Relaxed structures: MgSe2

One point defect at a time was put into MgSe2: Mg vacancy; Se-on-Mg antisite; Mg-on-Se antisite. The perfect cell has 24 atoms. Its lattice was held, and the atoms relaxed.

MgSe2 (R-3m), relaxed in r2SCAN (VASP):
{"group": "R-3m", "cell": {"a": 4.168, "c": 14.777}, "sites": [["Mg", "3a", 0, 0, 0], ["Se", "6c", 0, 0, 0.4195]]}

MgSe2 (R-3m), relaxed in PBEsol (VASP):
{"group": "R-3m", "cell": {"a": 4.162, "c": 14.704}, "sites": [["Mg", "3a", 0, 0, 0], ["Se", "6c", 0, 0, 0.4187]]}

A neutral Mg vacancy in MgSe2 (R-3m), 24-atom cell, relaxed in r2SCAN (VASP) (doubtful: the cell's symmetry or starting geometry may have kept it from a lower structure):
{"group": "R-3m", "cell": {"a": 8.337, "c": 29.554}, "sites": [["Mg", "3b", 0, 0, 0.5], ["Mg", "9d", 0, 0.5, 0.5], ["Mg", "9e", 0, 0.5, 0], ["Se", "6c", 0, 0, 0.2096], ["Se", "6c", 0, 0, 0.2902], ["Se", "18h", 0.0036, 0.5018, 0.2112], ["Se", "18h", 0.0098, 0.5049, 0.7091]]}

A neutral Mg vacancy in MgSe2 (R-3m), 24-atom cell, relaxed in PBEsol (VASP) (doubtful: the cell's symmetry or starting geometry may have kept it from a lower structure):
{"group": "R-3m", "cell": {"a": 8.324, "c": 29.408}, "sites": [["Mg", "3b", 0, 0, 0.5], ["Mg", "9d", 0, 0.5, 0.5], ["Mg", "9e", 0, 0.5, 0], ["Se", "6c", 0, 0, 0.2091], ["Se", "6c", 0, 0, 0.2905], ["Se", "18h", 0.0031, 0.5015, 0.2112], ["Se", "18h", 0.0153, 0.5076, 0.7081]]}

A neutral Se-on-Mg antisite in MgSe2 (R-3m), 24-atom cell, relaxed in r2SCAN (VASP) (doubtful: the cell's symmetry or starting geometry may have kept it from a lower structure):
{"group": "R-3m", "cell": {"a": 8.337, "c": 29.554}, "sites": [["Mg", "3b", 0, 0, 0.5], ["Mg", "9d", 0, 0.5, 0.5], ["Mg", "9e", 0, 0.5, 0], ["Se", "3a", 0, 0, 0], ["Se", "6c", 0, 0, 0.2089], ["Se", "6c", 0, 0, 0.2916], ["Se", "18h", 0.002, 0.501, 0.2094], ["Se", "18h", 0.0125, 0.5062, 0.2897]]}

A neutral Se-on-Mg antisite in MgSe2 (R-3m), 24-atom cell, relaxed in PBEsol (VASP) (doubtful: the cell's symmetry or starting geometry may have kept it from a lower structure):
{"group": "R-3m", "cell": {"a": 8.324, "c": 29.408}, "sites": [["Mg", "3b", 0, 0, 0.5], ["Mg", "9d", 0, 0.5, 0.5], ["Mg", "9e", 0, 0.5, 0], ["Se", "3a", 0, 0, 0], ["Se", "6c", 0, 0, 0.2086], ["Se", "6c", 0, 0, 0.2922], ["Se", "18h", 0.0012, 0.5006, 0.209], ["Se", "18h", 0.01, 0.505, 0.2903]]}

A neutral Mg-on-Se antisite in MgSe2 (R-3m), 24-atom cell, relaxed in r2SCAN (VASP):
{"group": "R3m", "cell": {"a": 8.337, "c": 29.554}, "sites": [["Mg", "3a", 0, 0, 0.0057], ["Mg", "3a", 0, 0, 0.1962], ["Mg", "3a", 0, 0, 0.5067], ["Mg", "9b", 0.0252, 0.5126, 0.9986], ["Mg", "9b", 0.0449, 0.5224, 0.495], ["Se", "3a", 0, 0, 0.2803], ["Se", "3a", 0, 0, 0.7005], ["Se", "3a", 0, 0, 0.7801], ["Se", "9b", 0.0019, 0.501, 0.7114], ["Se", "9b", 0.0245, 0.5123, 0.8001], ["Se", "9b", 0.1682, 0.3364, 0.5459], ["Se", "9b", 0.171, 0.342, 0.6258]]}

A neutral Mg-on-Se antisite in MgSe2 (R-3m), 24-atom cell, relaxed in PBEsol (VASP):
{"group": "R3m", "cell": {"a": 8.324, "c": 29.408}, "sites": [["Mg", "3a", 0, 0, 0.3027], ["Mg", "3a", 0, 0, 0.4943], ["Mg", "3a", 0, 0, 0.9948], ["Mg", "9b", 0.1787, 0.3574, 0.8346], ["Mg", "9b", 0.1888, 0.3776, 0.338], ["Se", "3a", 0, 0, 0.2181], ["Se", "3a", 0, 0, 0.72], ["Se", "3a", 0, 0, 0.8004], ["Se", "9b", 0.0013, 0.5007, 0.2877], ["Se", "9b", 0.0079, 0.5039, 0.207], ["Se", "9b", 0.1676, 0.3353, 0.1218], ["Se", "9b", 0.178, 0.356, 0.0341]]}
